Relaxed structures from a DFT study of these cases:
- interstitial P in NiSi (Pnma); P takes a site of Ni and pushes that atom out
- a neutral Ni vacancy in NiSi (Pnma)
- P trapped at a vacancy of Ni in NiSi (Pnma)
- a neutral Si vacancy in NiSi (Pnma)
- P trapped at a vacancy of Si in NiSi (Pnma)
- P migration by the interstitial mechanism in NiSi (Pnma); at rest P takes a site of Ni and pushes that atom out

They can include metastable forms, forms that only their symmetry keeps from distorting, and reference structures, such as a clean host or a free molecule. Many lattices were held, and may come from another functional. Learned potentials proposed many of the starting structures, and made any amorphous part.

A supercell (48 Ni, 1 P and 48 Si atoms), relaxed in r2SCAN:
97
Lattice="0 0 -11.1441 0 -10.0322 -5.572 -10.2128 0 -5.572" pbc="T T T"
Ni -10.138 -9.174 -21.221
Si -9.257 -9.198 -19.042
Si -9.249 -5.854 -19.01
Ni -7.693 -7.527 -18.445
Ni -5.183 -7.518 -17.772
Si -6.743 -9.218 -17.196
Si -6.764 -5.827 -17.195
Si -3.506 -7.548 -16.273
Si -8.578 -4.162 -16.258
Si -8.58 -0.858 -16.258
Si -8.525 -7.511 -16.246
Ni -5.085 -9.19 -15.663
Ni -10.123 -9.135 -15.705
Ni -5.095 -5.842 -15.661
Ni -10.138 -5.88 -15.649
Ni -10.182 -2.51 -15.65
Ni -7.611 -9.206 -14.995
Ni -2.54 -5.941 -14.987
Ni -7.603 -5.82 -14.994
Ni -7.606 -2.506 -14.977
Ni -2.511 -9.136 -14.944
Si -6.042 -7.516 -14.409
Si -0.884 -7.531 -14.368
Si -5.995 -4.152 -14.388
Si -5.994 -0.856 -14.383
Si -4.225 -9.164 -13.487
Si -9.258 -5.852 -13.469
Si -4.229 -5.869 -13.465
Si -9.299 -2.509 -13.461
Si -9.251 -9.196 -13.435
Si -4.013 -2.509 -13.395
Ni -7.692 -7.522 -12.873
Ni -2.598 -7.509 -12.875
Ni -7.676 -4.152 -12.879
Ni -7.679 -0.865 -12.88
Ni -2.633 -4.375 -12.749
Ni -2.632 -0.644 -12.746
Ni -5.183 -7.529 -12.203
Ni -0.003 -7.532 -12.192
Ni -5.134 -4.157 -12.194
Ni -0.058 -4.16 -12.188
Ni -5.133 -0.861 -12.192
Si -6.767 -9.217 -11.62
Si -1.619 -9.154 -11.624
Si -6.747 -5.828 -11.621
Si -6.738 -2.506 -11.591
Si -1.616 -5.928 -11.527
Si -1.717 -2.508 -11.503
Si -8.526 -7.538 -10.673
Si -3.504 -7.501 -10.703
Si -8.582 -4.169 -10.678
Si -8.581 -0.848 -10.681
Si -3.475 -4.226 -10.612
Si -3.474 -0.79 -10.609
Ni -5.096 -9.203 -10.088
Ni -10.121 -5.912 -10.135
Ni -5.085 -5.862 -10.09
Ni -10.187 -2.504 -10.138
Ni -5.053 -2.51 -10.086
Ni -7.603 -9.227 -9.421
Ni -2.541 -9.106 -9.415
Ni -2.516 -5.909 -9.373
Ni -7.607 -5.839 -9.419
Ni -7.626 -2.504 -9.417
Ni -2.518 -2.507 -9.373
Si -6.041 -7.53 -8.831
Si -0.886 -7.514 -8.793
Si -6.028 -4.171 -8.837
Si -0.894 -4.212 -8.838
Si -6.028 -0.841 -8.839
Si -0.896 -0.802 -8.84
Si -4.229 -9.183 -7.888
Si -4.229 -5.883 -7.91
Si -9.298 -2.508 -7.926
Si -4.198 -2.508 -7.881
Ni -2.598 -4.254 -7.368
Ni -2.6 -0.765 -7.369
Ni -2.599 -7.536 -7.302
Ni -7.713 -4.146 -7.315
Ni -7.711 -0.868 -7.313
Ni -5.168 -4.181 -6.651
Ni -5.168 -0.826 -6.653
Ni -0.003 -7.515 -6.619
Ni -0.032 -4.226 -6.632
Ni -0.033 -0.784 -6.635
Si -1.508 -2.506 -6.372
Si -1.617 -5.892 -6.051
Si -1.615 -9.117 -5.955
Si -6.732 -2.505 -6.015
Si -3.468 -4.4 -5.235
Si -3.469 -0.616 -5.234
Ni -5.028 -2.501 -4.49
P -2.714 -2.51 -4.344
Si -0.914 -4.506 -3.2
Si -0.915 -0.509 -3.197
Ni -1.473 -2.51 -2.598
Ni -0.06 -0.856 -1.041

A supercell (47 Ni, 1 P and 48 Si atoms), relaxed in r2SCAN:
96
Lattice="0 0 -11.1441 0 -10.0322 -5.572 -10.2128 0 -5.572" pbc="T T T"
Ni -10.17 -9.063 -21.126
Si -9.303 -9.159 -18.984
Si -9.271 -5.85 -19.034
Ni -7.682 -7.517 -18.444
Ni -5.143 -7.549 -17.773
Si -6.736 -9.208 -17.197
Si -6.724 -5.841 -17.19
Si -8.539 -7.491 -16.266
Si -3.487 -7.524 -16.225
Si -8.561 -4.189 -16.247
Si -8.797 -0.839 -16.208
Ni -5.046 -9.229 -15.673
Ni -10.161 -9.117 -15.735
Ni -10.166 -5.847 -15.654
Ni -5.068 -5.848 -15.653
Ni -10.171 -2.644 -15.557
Ni -7.606 -9.197 -15.011
Ni -2.488 -9.202 -14.963
Ni -7.591 -5.853 -14.981
Ni -2.539 -5.837 -14.969
Ni -7.644 -2.489 -14.983
Si -6.002 -7.543 -14.406
Si -6.018 -4.153 -14.403
Si -6.027 -0.835 -14.366
Si -0.926 -7.454 -14.322
Si -9.311 -9.048 -13.585
Si -4.185 -9.208 -13.47
Si -9.27 -5.857 -13.467
Si -4.171 -2.488 -13.46
Si -4.22 -5.851 -13.448
Si -9.302 -2.551 -13.413
Ni -7.68 -7.549 -12.869
Ni -2.623 -7.492 -12.864
Ni -7.68 -4.195 -12.872
Ni -2.606 -4.188 -12.873
Ni -7.725 -0.84 -12.88
Ni -2.407 -0.835 -12.847
Ni -5.168 -7.553 -12.204
Ni -0.037 -7.472 -12.165
Ni -5.142 -4.158 -12.2
Ni -0.038 -4.209 -12.188
Ni -5.121 -0.835 -12.193
Si -6.775 -9.234 -11.594
Si -1.648 -9.165 -11.648
Si -6.726 -5.864 -11.612
Si -1.655 -5.841 -11.584
Si -6.733 -2.498 -11.625
Si -1.623 -2.614 -11.536
Si -8.559 -7.518 -10.669
Si -3.5 -7.526 -10.684
Si -8.534 -4.213 -10.694
Si -3.489 -4.183 -10.653
Si -8.579 -0.838 -10.687
Si -3.407 -0.838 -10.702
Ni -10.161 -2.592 -10.163
Ni -5.078 -9.231 -10.089
Ni -10.166 -5.856 -10.08
Ni -5.069 -5.856 -10.079
Ni -5.044 -2.476 -10.099
Ni -7.644 -9.22 -9.409
Ni -2.517 -9.162 -9.423
Ni -2.542 -5.866 -9.397
Ni -7.594 -5.848 -9.405
Ni -7.605 -2.502 -9.438
Ni -2.489 -2.502 -9.392
Si -0.859 -0.836 -8.851
Si -6.024 -7.548 -8.833
Si -0.928 -7.493 -8.822
Si -6.002 -4.155 -8.834
Si -0.927 -4.25 -8.751
Si -6.019 -0.832 -8.809
Si -9.31 -2.659 -8.013
Si -4.172 -9.222 -7.89
Si -4.222 -5.859 -7.876
Si -4.184 -2.5 -7.894
Ni -2.606 -7.517 -7.303
Ni -7.68 -4.157 -7.299
Ni -2.622 -4.219 -7.292
Ni -7.728 -0.834 -7.301
Ni -2.567 -0.838 -7.32
P -10.211 -0.839 -7.028
Ni -0.035 -7.491 -6.616
Ni -5.165 -4.151 -6.63
Ni -0.035 -4.234 -6.595
Ni -5.149 -0.833 -6.624
Ni -0.045 -0.837 -6.626
Si -1.648 -2.54 -6.076
Si -1.623 -9.085 -5.964
Si -1.655 -5.863 -6.01
Si -6.773 -2.468 -6.026
Si -3.496 -4.182 -5.112
Si -3.455 -0.837 -5.121
Ni -5.08 -2.476 -4.518
Ni -2.517 -2.538 -3.85
Si -0.995 -0.835 -3.625
Si -0.931 -4.208 -3.248

A supercell (47 Ni, 1 P and 48 Si atoms), relaxed in r2SCAN:
96
Lattice="0 0 -11.1441 0 -10.0322 -5.572 -10.2128 0 -5.572" pbc="T T T"
Ni -10.176 -9.168 -21.207
Si -9.303 -9.183 -19.021
Si -9.288 -5.871 -19.036
Ni -7.691 -7.524 -18.448
Ni -5.153 -7.528 -17.771
Si -6.737 -9.201 -17.194
Si -6.746 -5.838 -17.196
Si -8.56 -7.512 -16.257
Si -3.486 -7.522 -16.242
Si -8.577 -4.19 -16.241
Si -8.546 -0.833 -16.166
Ni -10.164 -9.162 -15.706
Ni -5.061 -9.214 -15.665
Ni -5.07 -5.851 -15.666
Ni -10.167 -5.847 -15.661
Ni -10.175 -2.513 -15.671
Ni -7.612 -9.205 -14.996
Ni -2.504 -9.196 -14.969
Ni -7.609 -5.855 -14.988
Ni -2.529 -5.857 -14.984
Ni -7.618 -2.525 -14.969
Si -6.014 -7.532 -14.404
Si -0.913 -7.5 -14.371
Si -6.006 -4.176 -14.397
Si -6.009 -0.833 -14.378
Si -4.194 -9.203 -13.465
Si -9.313 -9.13 -13.541
Si -9.287 -5.859 -13.464
Si -4.209 -5.86 -13.463
Si -9.302 -2.517 -13.458
Si -4.178 -2.503 -13.452
Ni -7.692 -7.544 -12.878
Ni -2.602 -7.513 -12.875
Ni -7.692 -4.191 -12.889
Ni -2.603 -4.207 -12.881
Ni -7.704 -0.837 -12.887
Ni -2.451 -0.85 -12.833
Ni -5.157 -7.534 -12.203
Ni -0.038 -7.516 -12.187
Ni -5.151 -4.174 -12.198
Ni -0.038 -4.188 -12.21
Ni -5.133 -0.839 -12.194
Si -6.745 -9.202 -11.604
Si -1.65 -9.181 -11.623
Si -6.739 -5.864 -11.62
Si -1.631 -5.854 -11.604
Si -6.745 -2.506 -11.62
Si -1.718 -2.62 -11.538
Si -8.573 -7.516 -10.679
Si -3.484 -7.515 -10.687
Si -8.548 -4.206 -10.716
Si -3.501 -4.197 -10.654
Si -8.562 -0.826 -10.707
Si -3.452 -0.838 -10.676
Ni -5.066 -9.207 -10.084
Ni -10.169 -5.852 -10.09
Ni -5.072 -5.857 -10.086
Ni -10.163 -2.544 -10.099
Ni -5.074 -2.492 -10.088
Ni -7.621 -9.178 -9.402
Ni -2.525 -9.157 -9.408
Ni -2.522 -5.854 -9.408
Ni -7.612 -5.843 -9.414
Ni -7.647 -2.501 -9.417
Ni -2.506 -2.506 -9.392
Si -6.017 -7.524 -8.823
Si -0.915 -7.501 -8.823
Si -6.019 -4.17 -8.826
Si -0.907 -4.193 -8.81
Si -6.026 -0.832 -8.803
Si -0.908 -0.831 -8.811
P -9.31 -2.631 -7.999
Si -4.18 -9.207 -7.876
Si -4.204 -5.848 -7.886
Si -4.2 -2.507 -7.893
Ni -2.602 -7.503 -7.31
Ni -2.594 -4.187 -7.305
Ni -7.712 -4.147 -7.305
Ni -7.73 -0.83 -7.264
Ni -2.591 -0.841 -7.297
Ni -0.041 -7.517 -6.625
Ni -5.157 -4.166 -6.626
Ni -0.037 -4.186 -6.626
Ni -5.144 -0.834 -6.618
Ni -0.044 -0.837 -6.625
Si -1.671 -9.103 -5.987
Si -1.637 -5.847 -6.034
Si -6.736 -2.497 -6.017
Si -1.64 -2.521 -6.043
Si -3.475 -4.187 -5.114
Si -3.457 -0.834 -5.097
Ni -5.055 -2.497 -4.508
Ni -2.511 -2.533 -3.832
Si -1.001 -0.809 -3.48
Si -0.936 -4.215 -3.259
Si -0.018 -0.933 -1.156

A supercell (48 Ni, 1 P and 47 Si atoms), relaxed in r2SCAN:
96
Lattice="0 0 -11.1441 0 -10.0322 -5.572 -10.2128 0 -5.572" pbc="T T T"
Ni -10.172 -9.199 -21.238
Si -9.297 -9.199 -19.041
Si -9.306 -5.856 -19.033
Ni -7.705 -7.523 -18.445
Ni -5.149 -7.522 -17.769
Si -6.744 -9.191 -17.188
Si -6.745 -5.858 -17.174
Si -3.469 -7.521 -16.251
Si -8.579 -0.838 -16.257
Si -8.597 -7.541 -16.237
Si -8.573 -4.184 -16.25
Ni -5.068 -9.194 -15.665
Ni -5.065 -5.852 -15.661
Ni -10.171 -5.846 -15.662
Ni -10.172 -2.509 -15.666
Ni -10.192 -9.262 -15.636
Ni -7.625 -9.201 -14.985
Ni -2.517 -9.192 -14.981
Ni -7.625 -5.858 -14.982
Ni -2.513 -5.85 -14.983
Ni -7.621 -2.505 -14.988
Si -6.018 -7.521 -14.395
Si -0.917 -7.526 -14.396
Si -6.027 -4.179 -14.396
Si -6.015 -0.834 -14.396
Si -4.197 -9.193 -13.466
Si -9.305 -5.852 -13.461
Si -4.188 -5.852 -13.463
Si -9.297 -2.51 -13.469
Si -4.194 -2.515 -13.463
Si -9.274 -9.187 -13.448
Ni -7.693 -7.511 -12.876
Ni -2.591 -7.527 -12.873
Ni -7.704 -4.184 -12.872
Ni -2.59 -4.181 -12.879
Ni -7.696 -0.838 -12.886
Ni -2.569 -0.838 -12.88
Ni -5.144 -7.519 -12.194
Ni -0.044 -7.534 -12.192
Ni -5.148 -4.182 -12.197
Ni -0.041 -4.169 -12.2
Ni -5.14 -0.836 -12.2
Si -6.748 -9.189 -11.612
Si -1.641 -9.202 -11.622
Si -6.747 -5.846 -11.602
Si -1.635 -5.85 -11.61
Si -6.744 -2.511 -11.615
Si -1.649 -2.519 -11.592
Si -8.573 -7.525 -10.677
Si -3.461 -7.532 -10.672
Si -8.594 -4.166 -10.664
Si -3.469 -4.188 -10.676
Si -8.549 -0.837 -10.705
Si -3.469 -0.838 -10.674
Ni -5.065 -9.197 -10.092
Ni -10.172 -5.859 -10.09
Ni -5.066 -5.857 -10.088
Ni -5.067 -2.513 -10.093
Ni -10.19 -2.446 -10.066
Ni -7.622 -9.199 -9.415
Ni -2.503 -9.216 -9.411
Ni -2.514 -5.854 -9.41
Ni -7.625 -5.845 -9.409
Ni -7.623 -2.5 -9.413
Ni -2.517 -2.509 -9.408
Si -6.028 -7.523 -8.823
Si -0.91 -7.52 -8.832
Si -6.019 -4.18 -8.823
Si -0.917 -4.176 -8.823
Si -6.019 -0.834 -8.83
Si -0.915 -0.835 -8.828
Si -4.194 -9.196 -7.893
Si -4.19 -5.857 -7.891
Si -9.275 -2.521 -7.879
Si -4.198 -2.513 -7.893
Ni -2.591 -7.528 -7.308
Ni -7.694 -4.197 -7.303
Ni -2.592 -4.18 -7.301
Ni -7.7 -0.838 -7.309
Ni -2.6 -0.837 -7.318
Ni -0.042 -7.532 -6.628
Ni -5.144 -4.181 -6.622
Ni -0.044 -4.169 -6.62
Ni -5.16 -0.834 -6.633
Ni -0.039 -0.835 -6.636
Si -1.642 -2.499 -6.05
Si -1.651 -9.185 -6.019
Si -1.636 -5.853 -6.039
Si -6.746 -2.513 -6.041
Si -3.461 -4.174 -5.1
Si -3.483 -0.836 -5.13
Ni -5.065 -2.509 -4.519
Ni -2.502 -2.485 -3.837
Si -0.91 -4.181 -3.259
P -0.935 -0.836 -3.212
Ni -0.045 -0.834 -1.075
